Relaxed crystal structures

ScOBr (Pmmn), relaxed in PBE:
{"group": "Pmmn", "origin": 2, "cell": {"a": 3.571, "b": 3.982, "c": 9.786}, "sites": [["Sc", "2a", 0.25, 0.25, 0.0943], ["O", "2b", 0.25, 0.75, 0.0283], ["Br", "2b", 0.25, 0.75, 0.7021]]}

ScTaO4 (P2/c), relaxed in PBE:
{"group": "P2/c", "cell": {"a": 4.832, "b": 5.75, "c": 5.148, "beta": 91.35}, "sites": [["Sc", "2f", 0.5, 0.6754, 0.25], ["Ta", "2e", 0, 0.1763, 0.25], ["O", "4g", 0.2171, 0.8914, 0.434], ["O", "4g", 0.2649, 0.3821, 0.4052]]}

Sc4Zr3O12 (R3), relaxed in PBE:
{"group": "R3", "cell": {"a": 9.444, "c": 8.753}, "sites": [["Sc", "3a", 0, 0, 0], ["Sc", "9b", 0.118, 0.413, 0.0082], ["Zr", "9b", 0.8778, 0.595, 0.9738], ["O", "9b", 0.2166, 0.0364, 0.1031], ["O", "9b", 0.8, 0.9784, 0.8744], ["O", "9b", 0.1573, 0.4571, 0.266], ["O", "9b", 0.8548, 0.5494, 0.7171]]}

Sc4Hf3O12 (R3), relaxed in PBE:
{"group": "R3", "cell": {"a": 9.422, "c": 8.73}, "sites": [["Sc", "3a", 0, 0, 0], ["Sc", "9b", 0.118, 0.4126, 0.0094], ["Hf", "9b", 0.8777, 0.5941, 0.9756], ["O", "9b", 0.2177, 0.0375, 0.104], ["O", "9b", 0.7998, 0.9786, 0.8755], ["O", "9b", 0.159, 0.4585, 0.268], ["O", "9b", 0.8556, 0.5502, 0.7188]]}

Sc2Zr5O13 (P1), relaxed in PBE:
{"group": "P1", "cell": {"a": 6.295, "b": 6.24, "c": 6.262, "alpha": 99.88, "beta": 100.1, "gamma": 100.37}, "sites": [["Zr", "1a", 0.98, 0.98, 0.98], ["Sc", "1a", 0.1328, 0.2766, 0.5961], ["Sc", "1a", 0.607, 0.1392, 0.2791], ["Zr", "1a", 0.2831, 0.6031, 0.1331], ["Zr", "1a", 0.8609, 0.6784, 0.4257], ["Zr", "1a", 0.4316, 0.8657, 0.6719], ["Zr", "1a", 0.6663, 0.4283, 0.8472], ["O", "1a", 0.299, 0.9294, 0.0809], ["O", "1a", 0.0938, 0.2953, 0.9337], ["O", "1a", 0.9312, 0.0705, 0.2971], ["O", "1a", 0.6628, 0.1047, 0.9286], ["O", "1a", 0.9339, 0.6501, 0.0931], ["O", "1a", 0.1032, 0.9254, 0.6574], ["O", "1a", 0.3893, 0.5718, 0.8256], ["O", "1a", 0.8335, 0.3925, 0.5632], ["O", "1a", 0.5665, 0.8318, 0.3865], ["O", "1a", 0.5675, 0.4395, 0.1823], ["O", "1a", 0.1906, 0.5711, 0.4305], ["O", "1a", 0.4364, 0.1903, 0.5711], ["O", "1a", 0.7384, 0.7417, 0.7354]]}

HfO2 (I41/amd), relaxed in PBE:
{"group": "I4_1/amd", "origin": 1, "cell": {"a": 4.019, "c": 10.646}, "sites": [["Hf", "4a", 0, 0, 0], ["O", "8e", 0, 0, 0.2017]]}

Sc2Hf5O13 (C2/m), relaxed in PBE:
{"group": "C2/m", "cell": {"a": 11.021, "b": 4.041, "c": 13.316, "beta": 107.44}, "sites": [["Hf", "2a", 0, 0, 0], ["Hf", "4i", 0.2289, 0, 0.3071], ["Hf", "4i", 0.5433, 0, 0.3917], ["Sc", "4i", 0.3112, 0, 0.099], ["O", "2b", 0, 0.5, 0], ["O", "4i", 0.8382, 0, 0.058], ["O", "4i", 0.1505, 0, 0.144], ["O", "4i", 0.3926, 0, 0.2536], ["O", "4i", 0.693, 0, 0.3205], ["O", "4i", 0.0793, 0, 0.3782], ["O", "4i", 0.3801, 0, 0.4458]]}

Sc2Hf5O13 (Cm), relaxed in PBE:
{"group": "Cm", "cell": {"a": 11.103, "b": 4.014, "c": 13.394, "beta": 107.93}, "sites": [["Sc", "2a", 0, 0, 0], ["Sc", "2a", 0.3062, 0, 0.1119], ["Hf", "2a", 0.6823, 0, 0.9128], ["Hf", "2a", 0.222, 0, 0.3139], ["Hf", "2a", 0.7669, 0, 0.7016], ["Hf", "2a", 0.5383, 0, 0.4019], ["Hf", "2a", 0.4501, 0, 0.615], ["O", "2a", 0.5317, 0, 0.9772], ["O", "2a", 0.8412, 0, 0.0643], ["O", "2a", 0.1787, 0, 0.9505], ["O", "2a", 0.148, 0, 0.151], ["O", "2a", 0.8431, 0, 0.8618], ["O", "2a", 0.3876, 0, 0.2654], ["O", "2a", 0.6019, 0, 0.7555], ["O", "2a", 0.6844, 0, 0.3279], ["O", "2a", 0.3009, 0, 0.685], ["O", "2a", 0.0761, 0, 0.3885], ["O", "2a", 0.9154, 0, 0.6312], ["O", "2a", 0.3742, 0, 0.454], ["O", "2a", 0.6126, 0, 0.5641]]}

Sc2Hf5O13 (P1), relaxed in PBE:
{"group": "P1", "cell": {"a": 6.272, "b": 6.255, "c": 6.227, "alpha": 100.37, "beta": 100.01, "gamma": 100.38}, "sites": [["Hf", "1a", 0.98, 0.98, 0.98], ["Hf", "1a", 0.1431, 0.2852, 0.6151], ["Hf", "1a", 0.6127, 0.1462, 0.292], ["Hf", "1a", 0.286, 0.6154, 0.1558], ["Sc", "1a", 0.8602, 0.6853, 0.4462], ["Sc", "1a", 0.4363, 0.859, 0.685], ["Hf", "1a", 0.6763, 0.4393, 0.8679], ["O", "1a", 0.3013, 0.9436, 0.101], ["O", "1a", 0.0978, 0.3036, 0.9482], ["O", "1a", 0.94, 0.0977, 0.304], ["O", "1a", 0.6673, 0.1106, 0.9429], ["O", "1a", 0.9418, 0.6632, 0.1059], ["O", "1a", 0.1035, 0.9443, 0.6678], ["O", "1a", 0.3908, 0.5729, 0.8458], ["O", "1a", 0.8368, 0.3854, 0.5849], ["O", "1a", 0.5729, 0.8397, 0.3918], ["O", "1a", 0.5679, 0.4407, 0.1976], ["O", "1a", 0.198, 0.5645, 0.4468], ["O", "1a", 0.4418, 0.2065, 0.5717], ["O", "1a", 0.7383, 0.7393, 0.7458]]}

Sc2Hf5O13 (P1), relaxed in PBE:
{"group": "P1", "cell": {"a": 5.724, "b": 3.97, "c": 13.054, "alpha": 85.33, "beta": 81.71, "gamma": 69.12}, "sites": [["Hf", "1a", 0, 0, 0], ["Sc", "1a", 0.6035, 0.6673, 0.1576], ["Sc", "1a", 0.695, 0.7129, 0.8442], ["Hf", "1a", 0.0132, 0.931, 0.2547], ["Hf", "1a", 0.167, 0.9931, 0.7458], ["Hf", "1a", 0.3119, 0.767, 0.4567], ["Hf", "1a", 0.7185, 1.0206, 0.5558], ["O", "1a", 0.8642, 0.5736, 0.001], ["O", "1a", 0.7273, 0.1067, 0.141], ["O", "1a", 0.8105, 0.1413, 0.8612], ["O", "1a", 0.2443, 0.8459, 0.1091], ["O", "1a", 0.3087, 0.8383, 0.8905], ["O", "1a", 0.911, 0.4822, 0.2479], ["O", "1a", 0.0545, 0.5294, 0.7599], ["O", "1a", 0.3717, 0.778, 0.296], ["O", "1a", 0.5372, 0.95, 0.7062], ["O", "1a", 0.9507, 0.8966, 0.4155], ["O", "1a", 0.4071, 0.214, 0.4652], ["O", "1a", 0.6308, 0.5627, 0.5394], ["O", "1a", 0.0707, 0.9553, 0.5977]]}

Sc2Hf4O11 (P1), relaxed in PBE:
{"group": "P1", "cell": {"a": 8.278, "b": 5.166, "c": 5.32, "alpha": 95.07, "beta": 99.1, "gamma": 69.92}, "sites": [["Hf", "1a", 0.816, 0.06, 0.807], ["Hf", "1a", 0.8858, 0.5454, 0.2], ["Hf", "1a", 0.2242, 0.8568, 0.2833], ["Hf", "1a", 0.2166, 0.3071, 0.7702], ["Sc", "1a", 0.4895, 0.6659, 0.828], ["Sc", "1a", 0.5585, 0.1553, 0.265], ["O", "1a", 0.064, 0.2378, 0.4161], ["O", "1a", -0.0055, 0.2713, 0.8863], ["O", "1a", 0.8029, 0.8338, 0.4776], ["O", "1a", 1.0204, 0.7637, 0.0555], ["O", "1a", 0.246, 0.6202, 0.5837], ["O", "1a", 0.3682, 0.4919, 1.0665], ["O", "1a", 0.3931, 0.0023, 0.5707], ["O", "1a", 0.3486, 0.0111, 1.0566], ["O", "1a", 0.6804, 0.8556, -0.0269], ["O", "1a", 0.7079, 0.3479, 0.1013], ["O", "1a", 0.6181, 0.3516, 0.5965]]}

Sc2Zr5O13 (Cm), relaxed in PBE:
{"group": "Cm", "cell": {"a": 11.148, "b": 4.022, "c": 13.502, "beta": 108.31}, "sites": [["Sc", "2a", 0, 0, 0], ["Sc", "2a", 0.3073, 0, 0.1111], ["Zr", "2a", 0.6806, 0, 0.9116], ["Zr", "2a", 0.2215, 0, 0.3113], ["Zr", "2a", 0.7675, 0, 0.7022], ["Zr", "2a", 0.5392, 0, 0.4016], ["Zr", "2a", 0.4491, 0, 0.6127], ["O", "2a", 0.5308, 0, 0.9767], ["O", "2a", 0.8429, 0, 0.0643], ["O", "2a", 0.1782, 0, 0.9512], ["O", "2a", 0.1491, 0, 0.149], ["O", "2a", 0.8426, 0, 0.862], ["O", "2a", 0.3881, 0, 0.2641], ["O", "2a", 0.6014, 0, 0.7547], ["O", "2a", 0.6827, 0, 0.3246], ["O", "2a", 0.3026, 0, 0.686], ["O", "2a", 0.0786, 0, 0.3892], ["O", "2a", 0.9134, 0, 0.6287], ["O", "2a", 0.3744, 0, 0.4521], ["O", "2a", 0.6125, 0, 0.5639]]}

Sc2HfO5 (Cmcm), relaxed in PBE:
{"group": "Cmcm", "cell": {"a": 3.95, "b": 10.481, "c": 10.567}, "sites": [["Hf", "4c", 0, 0.1857, 0.25], ["Sc", "8f", 0, 0.138, 0.5591], ["O", "4c", 0, 0.7528, 0.25], ["O", "8f", 0, 0.0463, 0.1163], ["O", "8f", 0, 0.3013, 0.0779]]}
